Relaxed surfaces of PbAsClO3 (P-3)

Miller indices refer to the conventional cell with roughly a = 4.8 Å, c = 10.1 Å. A slab's termination, or an adsorbate's site, needn't be the most stable one. Unless it was free, the lattice is the bulk crystal's, which may come from another functional.

A (0001) slab (4 As, 4 Cl, 12 O and 4 Pb atoms), relaxed in r2SCAN+rVV10:
24
Lattice="4.7787 0 0 -2.3894 4.1385 0 0 0 32.3982" pbc="T T F"
Cl 0 2.759 7.145
Pb 0 0 8.319
O 2.994 0.009 10.085
O 0.9 1.541 10.085
O 3.274 2.588 10.085
As 2.389 1.38 11.127
As 0 2.759 11.098
O -0.884 1.549 12.14
O 1.49 2.598 12.14
O -0.605 4.13 12.14
Pb 0 0 13.906
Cl 2.389 1.38 15.056
Cl 0 2.759 17.342
Pb 0 0 18.493
O 2.995 0.009 20.258
O 0.9 1.541 20.258
O 3.274 2.589 20.258
As 2.389 1.38 21.3
As 0 2.759 21.271
O -0.885 1.55 22.313
O 1.489 2.597 22.313
O -0.605 4.13 22.313
Pb 0 0 24.08
Cl 2.389 1.38 25.253

A (0001) slab (6 As, 6 Cl, 18 O and 6 Pb atoms), relaxed in r2SCAN+rVV10 with the first 12 atoms held:
36
Lattice="4.7787 0 0 -2.3894 4.1385 0 0 0 42.5368" pbc="T T F"
Cl 0 2.759 17.349
Pb 0 0 18.491
O 2.99 0.009 20.252
O 0.902 1.545 20.252
O 3.276 2.585 20.252
As 2.389 1.38 21.283
As 0 2.759 21.254
O -0.887 1.554 22.285
O 1.487 2.594 22.285
O -0.6 4.13 22.285
Pb 0 0 24.045
Cl 2.389 1.38 25.188
Cl 0 2.759 7.145
Pb 0 0 8.319
O 2.994 0.009 10.085
O 0.9 1.541 10.085
O 3.274 2.588 10.085
As 2.389 1.38 11.127
As 0 2.759 11.098
O -0.884 1.549 12.14
O 1.49 2.598 12.14
O -0.605 4.13 12.14
Pb 0 0 13.906
Cl 2.389 1.38 15.056
Cl 0 2.759 27.481
Pb 0 0 28.631
O 2.995 0.009 30.397
O 0.9 1.541 30.397
O 3.274 2.589 30.397
As 2.389 1.38 31.439
As 0 2.759 31.41
O -0.885 1.55 32.452
O 1.489 2.597 32.452
O -0.605 4.13 32.452
Pb 0 0 34.218
Cl 2.389 1.38 35.392
